Relaxed structures from a DFT study of interstitial Li at the In core of the Lomer edge dislocation in InP (F-43m)

They can include metastable forms and reference structures, such as a clean host or a free molecule. Learned potentials proposed many of the starting structures, and made any amorphous part.

The defect in the dipole's cell (In280LiP280, charge +2, net moment 1 μB), relaxed in r2SCAN:
561
Lattice="20.6708 -20.9767 -2.0937 20.6722 20.9767 2.0832 0 0 16.707" pbc="T T T"
In 20.704 -18.76 -0.006
P 22.859 -17.252 -0.006
P 18.729 -17.209 -0.005
In 21.264 -12.77 -0.006
In 25.399 -12.798 -0.006
In 17.217 -12.659 -0.005
In 13.133 -12.462 -0.004
P 23.348 -11.259 -0.006
P 27.553 -11.34 -0.007
P 19.28 -11.198 -0.005
P 11.021 -11.109 -0.004
P 15.237 -11.114 -0.005
In 13.107 -7.005 -0.005
In 8.929 -6.93 -0.003
In 17.198 -6.835 -0.005
In 21.205 -6.742 -0.006
In 25.359 -6.733 -0.007
In 29.583 -6.645 -0.007
In 33.804 -6.645 -0.008
P 11.038 -5.553 -0.005
P 6.931 -5.43 -0.001
P 15.093 -5.418 -0.004
P 19.121 -5.223 -0.006
P 23.234 -5.222 -0.006
P 27.414 -5.171 -0.007
P 35.972 -5.172 -0.009
P 31.693 -5.056 -0.008
Li 13.007 -3.984 -0.005
In 9.615 -1.225 -0.004
In 12.348 -1.11 -0.001
In 1.56 -0.763 -0.001
In 5.705 -0.836 -0.002
In 16.325 -0.835 -0.005
In 20.482 -0.761 -0.005
In 24.688 -0.733 -0.006
In 38.699 -0.734 -0.01
In 28.968 -0.647 -0.007
In 34.419 -0.647 -0.009
P 20.231 -20.204 2.083
In 23.125 -15.777 2.082
In 19.007 -15.746 2.083
P 25.283 -14.308 2.083
P 21.111 -14.246 2.082
P 17.12 -14.086 2.085
In 19.298 -9.752 2.081
In 23.367 -9.758 2.082
In 27.55 -9.789 2.082
In 11.015 -9.717 2.086
In 15.236 -9.723 2.085
P 13.129 -8.361 2.095
P 8.922 -8.334 2.079
P 25.451 -8.251 2.082
P 17.264 -8.248 2.084
P 21.313 -8.217 2.083
P 29.621 -8.199 2.081
In 10.967 -4.157 2.139
In 7.033 -4.015 2.088
In 18.918 -3.765 2.086
In 23.023 -3.737 2.082
In 27.265 -3.66 2.081
In 36.124 -3.66 2.08
In 31.694 -3.506 2.081
P 9.058 -2.582 2.081
P 12.961 -2.609 2.053
P 5.242 -2.271 2.087
P 16.811 -2.26 2.088
P 20.887 -2.214 2.083
P 25.048 -2.203 2.082
P 38.339 -2.204 2.079
P 29.364 -2.114 2.081
P 34.023 -2.114 2.08
In 8.506 2.029 2.082
In 13.533 2.043 2.087
In 4.21 2.193 2.086
In 17.833 2.194 2.082
In 22.013 2.219 2.082
In 37.285 2.25 2.078
In 26.103 2.25 2.082
In 29.917 2.757 2.08
In 33.471 2.756 2.08
P 11.021 3.224 2.084
P 6.461 3.621 2.086
P 15.584 3.623 2.087
P 19.855 3.724 2.083
P 23.987 3.769 2.083
P 27.81 4.07 2.081
P 35.578 4.07 2.079
P 31.694 4.47 2.08
In 8.945 8.025 2.086
In 13.1 8.026 2.086
In 17.316 8.179 2.086
In 21.452 8.207 2.084
In 25.501 8.324 2.082
In 29.579 8.516 2.08
P 11.022 9.617 2.086
P 15.162 9.637 2.086
P 19.368 9.716 2.085
P 23.434 9.779 2.083
P 27.481 9.87 2.081
In 25.521 14.14 2.082
In 17.357 14.243 2.085
In 21.51 14.235 2.083
P 23.59 15.749 2.083
P 19.479 15.753 2.084
In 15.043 -4.009 2.151
In 9.642 -1.196 4.141
In 12.377 -1.199 4.14
In 20.707 -18.76 4.17
P 22.864 -17.253 4.171
P 18.732 -17.21 4.172
In 21.264 -12.77 4.17
In 25.4 -12.798 4.171
In 17.217 -12.658 4.174
In 13.133 -12.459 4.173
P 23.348 -11.259 4.17
P 27.554 -11.34 4.17
P 19.281 -11.198 4.169
P 11.02 -11.109 4.176
P 15.236 -11.112 4.176
In 8.921 -6.952 4.177
In 13.108 -6.952 4.174
In 17.207 -6.841 4.181
In 21.21 -6.742 4.172
In 25.361 -6.732 4.17
In 29.584 -6.645 4.17
In 33.805 -6.645 4.169
P 11.017 -5.599 4.175
P 15.111 -5.451 4.2
P 6.935 -5.431 4.176
P 19.128 -5.226 4.174
P 23.238 -5.221 4.171
P 27.415 -5.171 4.17
P 35.973 -5.171 4.169
P 31.694 -5.055 4.169
In 1.564 -0.762 4.175
In 5.712 -0.834 4.17
In 16.333 -0.826 4.177
In 20.482 -0.761 4.171
In 24.688 -0.733 4.17
In 38.701 -0.733 4.167
In 28.968 -0.647 4.169
In 34.42 -0.647 4.168
P 7.931 0.631 4.172
P 14.106 0.615 4.162
P 3.75 0.748 4.175
P 18.295 0.751 4.172
P 22.485 0.774 4.171
P 26.699 0.83 4.17
P 36.688 0.83 4.167
P 30.577 1.376 4.169
P 32.811 1.376 4.168
In 11.022 4.831 4.168
In 6.659 5.114 4.176
In 15.384 5.116 4.178
In 19.59 5.2 4.172
In 23.71 5.233 4.171
In 27.694 5.502 4.169
In 35.693 5.5 4.168
In 31.693 5.82 4.168
P 8.92 6.456 4.174
P 13.123 6.457 4.174
P 17.431 6.667 4.175
P 21.604 6.73 4.172
P 25.596 6.893 4.17
P 29.588 7.13 4.169
P 33.8 7.13 4.168
In 11.023 11.181 4.175
In 15.167 11.188 4.174
In 19.35 11.218 4.174
In 23.417 11.223 4.172
In 27.489 11.272 4.165
P 17.266 12.725 4.174
P 25.447 12.725 4.172
P 13.095 12.778 4.174
P 21.402 12.758 4.173
In 19.695 17.239 4.172
In 23.804 17.211 4.171
P 21.83 18.76 4.171
P 9.104 -2.611 6.209
P 12.942 -2.616 6.205
In 13.511 2.019 6.246
P 20.239 -20.205 6.26
In 23.127 -15.778 6.258
In 19.008 -15.746 6.26
P 25.285 -14.309 6.258
P 21.112 -14.247 6.258
P 17.121 -14.087 6.261
In 19.304 -9.759 6.261
In 23.369 -9.758 6.259
In 27.551 -9.789 6.258
In 11.018 -9.71 6.263
In 15.228 -9.712 6.262
P 8.914 -8.345 6.266
P 13.125 -8.346 6.262
P 17.272 -8.26 6.265
P 25.452 -8.251 6.259
P 21.315 -8.219 6.26
P 29.622 -8.198 6.258
In 11.02 -4.201 6.253
In 7.04 -4.018 6.268
In 15.005 -4.016 6.277
In 18.904 -3.762 6.262
In 23.018 -3.736 6.259
In 27.262 -3.659 6.258
In 36.127 -3.659 6.257
In 31.695 -3.506 6.258
P 5.26 -2.266 6.264
P 16.786 -2.267 6.263
P 20.877 -2.214 6.26
P 25.044 -2.203 6.259
P 38.345 -2.203 6.256
P 29.363 -2.113 6.258
P 34.025 -2.114 6.257
In 8.526 2.028 6.251
In 4.218 2.195 6.259
In 17.826 2.198 6.257
In 22.009 2.218 6.258
In 37.287 2.25 6.255
In 26.101 2.25 6.258
In 29.917 2.756 6.257
In 33.471 2.756 6.257
P 11.021 3.229 6.258
P 6.473 3.614 6.266
P 15.565 3.606 6.262
P 19.851 3.724 6.261
P 23.984 3.768 6.259
P 27.809 4.069 6.257
P 35.579 4.069 6.256
P 31.694 4.469 6.257
In 8.946 8.025 6.263
In 13.099 8.026 6.262
In 17.315 8.178 6.264
In 21.451 8.205 6.26
In 25.503 8.326 6.257
In 29.579 8.517 6.258
P 11.022 9.618 6.263
P 15.162 9.636 6.263
P 19.367 9.715 6.262
P 23.433 9.777 6.259
P 27.483 9.874 6.254
In 25.519 14.144 6.261
In 17.358 14.244 6.262
In 21.51 14.236 6.261
P 19.48 15.755 6.261
P 23.59 15.751 6.26
In 20.708 -18.76 8.349
P 22.864 -17.253 8.347
P 18.733 -17.21 8.348
In 21.268 -12.774 8.347
In 25.401 -12.798 8.347
In 17.215 -12.656 8.349
In 13.133 -12.459 8.349
P 23.349 -11.261 8.347
P 27.555 -11.34 8.347
P 19.285 -11.204 8.348
P 11.021 -11.108 8.35
P 15.235 -11.111 8.349
In 13.102 -6.948 8.35
In 17.199 -6.836 8.348
In 21.207 -6.741 8.347
In 25.36 -6.732 8.347
In 29.584 -6.644 8.346
In 33.805 -6.645 8.346
P 15.104 -5.442 8.35
P 19.125 -5.225 8.348
P 23.236 -5.221 8.347
P 27.414 -5.17 8.346
P 35.974 -5.171 8.345
P 31.694 -5.055 8.346
In 16.318 -0.829 8.349
In 20.472 -0.76 8.348
In 24.683 -0.732 8.347
In 38.706 -0.733 8.344
In 28.966 -0.646 8.346
In 34.422 -0.647 8.345
P 18.278 0.753 8.349
P 22.477 0.773 8.348
P 26.696 0.83 8.347
P 36.692 0.83 8.344
P 30.577 1.376 8.345
P 32.811 1.376 8.345
In 19.588 5.2 8.349
In 23.709 5.233 8.347
In 27.693 5.501 8.346
In 35.693 5.501 8.344
In 31.693 5.82 8.345
P 17.426 6.662 8.35
P 21.603 6.73 8.348
P 25.596 6.894 8.345
P 29.587 7.129 8.346
P 33.799 7.13 8.344
In 19.349 11.218 8.35
In 23.415 11.221 8.348
In 27.484 11.265 8.348
P 25.445 12.723 8.348
P 21.401 12.759 8.349
In 19.701 17.24 8.349
In 23.815 17.213 8.348
P 21.841 18.762 8.348
In 8.935 -6.944 8.351
P 11.021 -5.574 8.35
P 6.938 -5.434 8.351
In 9.525 -1.359 8.351
In 12.515 -1.366 8.352
In 1.574 -0.762 8.353
In 5.724 -0.832 8.352
P 7.99 0.62 8.352
P 14.05 0.615 8.351
P 3.765 0.753 8.353
In 11.023 4.829 8.352
In 6.662 5.115 8.352
In 15.378 5.108 8.35
P 8.922 6.456 8.352
P 13.122 6.456 8.351
In 11.023 11.181 8.351
In 15.167 11.188 8.351
P 17.265 12.725 8.35
P 13.095 12.778 8.351
P 20.231 -20.204 10.437
In 23.126 -15.778 10.437
In 19.008 -15.746 10.436
P 25.284 -14.309 10.434
P 21.111 -14.246 10.437
P 17.12 -14.087 10.436
In 19.304 -9.759 10.435
In 23.369 -9.758 10.435
In 27.551 -9.789 10.435
In 11.018 -9.71 10.437
In 15.228 -9.712 10.435
P 8.915 -8.345 10.437
P 13.125 -8.346 10.437
P 17.272 -8.26 10.432
P 25.452 -8.251 10.435
P 21.315 -8.219 10.435
P 29.621 -8.199 10.434
In 11.02 -4.2 10.447
In 7.038 -4.019 10.435
In 15.004 -4.015 10.421
In 18.903 -3.762 10.434
In 23.017 -3.736 10.435
In 27.262 -3.659 10.435
In 36.127 -3.659 10.433
In 31.694 -3.506 10.434
P 5.258 -2.266 10.44
P 16.786 -2.266 10.434
P 20.877 -2.214 10.435
P 25.043 -2.203 10.435
P 38.345 -2.203 10.432
P 29.363 -2.113 10.434
P 34.025 -2.114 10.433
In 4.218 2.195 10.446
In 17.826 2.197 10.441
In 22.009 2.219 10.437
In 37.287 2.25 10.432
In 26.101 2.251 10.435
In 29.917 2.757 10.434
In 33.471 2.756 10.433
P 11.022 3.229 10.445
P 6.474 3.613 10.438
P 15.565 3.606 10.439
P 19.85 3.724 10.437
P 23.984 3.769 10.436
P 27.809 4.069 10.434
P 35.579 4.069 10.433
P 31.694 4.47 10.433
In 8.947 8.025 10.441
In 13.099 8.026 10.44
In 17.315 8.177 10.436
In 21.45 8.205 10.437
In 25.499 8.321 10.435
In 29.58 8.518 10.434
P 11.023 9.618 10.44
P 15.161 9.636 10.439
P 19.366 9.715 10.437
P 23.432 9.775 10.436
P 27.478 9.866 10.435
In 25.52 14.142 10.435
In 17.359 14.245 10.438
In 21.511 14.236 10.437
P 19.482 15.756 10.437
P 23.592 15.752 10.436
P 9.101 -2.613 10.49
P 12.941 -2.613 10.5
In 8.527 2.028 10.453
In 13.512 2.019 10.455
In 20.704 -18.761 12.525
P 22.859 -17.252 12.525
P 18.73 -17.209 12.525
In 21.264 -12.77 12.526
In 25.399 -12.798 12.523
In 17.216 -12.658 12.524
In 13.133 -12.459 12.526
P 23.348 -11.26 12.523
P 27.554 -11.34 12.523
P 19.281 -11.198 12.527
P 11.02 -11.109 12.524
P 15.236 -11.112 12.521
In 8.921 -6.951 12.525
In 13.106 -6.952 12.525
In 17.206 -6.841 12.516
In 21.209 -6.742 12.523
In 25.36 -6.732 12.523
In 29.584 -6.645 12.523
In 33.805 -6.645 12.522
P 11.017 -5.597 12.525
P 15.109 -5.452 12.497
P 6.933 -5.433 12.526
P 19.127 -5.225 12.522
P 23.237 -5.221 12.523
P 27.415 -5.171 12.523
P 35.973 -5.171 12.521
P 31.694 -5.055 12.522
In 1.564 -0.763 12.532
In 5.711 -0.835 12.534
In 16.331 -0.827 12.521
In 20.482 -0.76 12.524
In 24.687 -0.732 12.524
In 38.701 -0.734 12.521
In 28.968 -0.647 12.523
In 34.42 -0.647 12.522
P 7.931 0.628 12.532
P 14.105 0.616 12.54
P 3.75 0.748 12.531
P 18.294 0.75 12.525
P 22.485 0.774 12.524
P 26.699 0.83 12.524
P 36.688 0.83 12.52
P 30.577 1.376 12.522
P 32.811 1.376 12.522
In 11.022 4.831 12.535
In 6.66 5.113 12.528
In 15.384 5.115 12.524
In 19.59 5.199 12.526
In 23.71 5.233 12.525
In 27.693 5.501 12.522
In 35.693 5.501 12.521
In 31.693 5.82 12.522
P 8.921 6.456 12.529
P 13.123 6.456 12.528
P 17.431 6.667 12.525
P 21.604 6.729 12.525
P 25.596 6.894 12.525
P 29.587 7.129 12.522
P 33.799 7.13 12.521
In 11.023 11.181 12.528
In 15.167 11.187 12.527
In 19.349 11.218 12.525
In 23.415 11.221 12.523
In 27.484 11.266 12.521
P 17.265 12.725 12.526
P 25.445 12.723 12.522
P 13.095 12.778 12.527
P 21.401 12.758 12.524
In 19.701 17.24 12.526
In 23.814 17.212 12.524
P 21.84 18.762 12.524
In 9.636 -1.204 12.561
In 12.37 -1.193 12.563
In 15.04 -4.011 14.547
P 20.228 -20.204 14.613
In 23.124 -15.777 14.613
In 19.006 -15.746 14.613
P 25.281 -14.306 14.612
P 21.11 -14.245 14.613
P 17.12 -14.086 14.613
In 19.298 -9.752 14.615
In 23.367 -9.758 14.612
In 27.55 -9.789 14.612
In 11.014 -9.717 14.613
In 15.235 -9.723 14.611
P 13.128 -8.361 14.603
P 8.922 -8.334 14.622
P 25.45 -8.251 14.612
P 17.263 -8.248 14.613
P 21.313 -8.217 14.612
P 29.621 -8.199 14.611
In 10.969 -4.153 14.561
In 7.031 -4.018 14.615
In 18.918 -3.763 14.609
In 23.024 -3.738 14.612
In 27.265 -3.659 14.612
In 36.124 -3.66 14.61
In 31.694 -3.506 14.611
P 9.054 -2.585 14.622
P 12.962 -2.604 14.648
P 5.242 -2.272 14.618
P 16.808 -2.261 14.61
P 20.888 -2.214 14.613
P 25.048 -2.203 14.612
P 38.339 -2.204 14.609
P 29.364 -2.113 14.611
P 34.023 -2.114 14.61
In 8.506 2.027 14.621
In 13.533 2.043 14.614
In 4.21 2.193 14.62
In 17.833 2.194 14.615
In 22.012 2.218 14.613
In 37.285 2.249 14.609
In 26.102 2.25 14.612
In 29.917 2.757 14.61
In 33.471 2.756 14.61
P 11.022 3.224 14.619
P 6.461 3.62 14.618
P 15.584 3.623 14.615
P 19.855 3.724 14.615
P 23.986 3.768 14.613
P 27.81 4.07 14.611
P 35.578 4.069 14.609
P 31.694 4.47 14.61
In 8.945 8.025 14.618
In 13.1 8.026 14.617
In 17.316 8.179 14.614
In 21.452 8.205 14.613
In 25.503 8.326 14.613
In 29.579 8.517 14.61
P 11.022 9.617 14.617
P 15.162 9.637 14.615
P 19.368 9.716 14.614
P 23.434 9.777 14.612
P 27.483 9.874 14.614
In 25.518 14.143 14.609
In 17.358 14.244 14.615
In 21.509 14.235 14.613
P 19.479 15.755 14.613
P 23.589 15.751 14.612
P 7.925 0.627 16.706
P 14.122 0.645 16.704
P 3.745 0.747 16.706
P 18.29 0.743 16.702
P 22.485 0.773 16.701
P 26.7 0.83 16.701
P 36.687 0.83 16.697
P 30.577 1.377 16.699
P 32.81 1.376 16.699
In 11.022 4.828 16.705
In 6.656 5.117 16.706
In 15.387 5.12 16.704
In 19.592 5.201 16.702
In 23.711 5.233 16.701
In 27.694 5.502 16.699
In 35.693 5.501 16.698
In 31.693 5.82 16.698
P 8.921 6.455 16.705
P 13.123 6.456 16.705
P 17.434 6.67 16.703
P 21.606 6.731 16.702
P 25.597 6.894 16.7
P 29.588 7.13 16.698
P 33.8 7.13 16.697
In 11.023 11.181 16.705
In 15.167 11.187 16.704
In 19.349 11.218 16.703
In 23.417 11.222 16.7
In 27.489 11.272 16.704
P 17.266 12.725 16.703
P 25.446 12.725 16.699
P 13.095 12.777 16.704
P 21.402 12.758 16.702
In 19.694 17.238 16.703
In 23.804 17.211 16.702
P 21.83 18.76 16.702
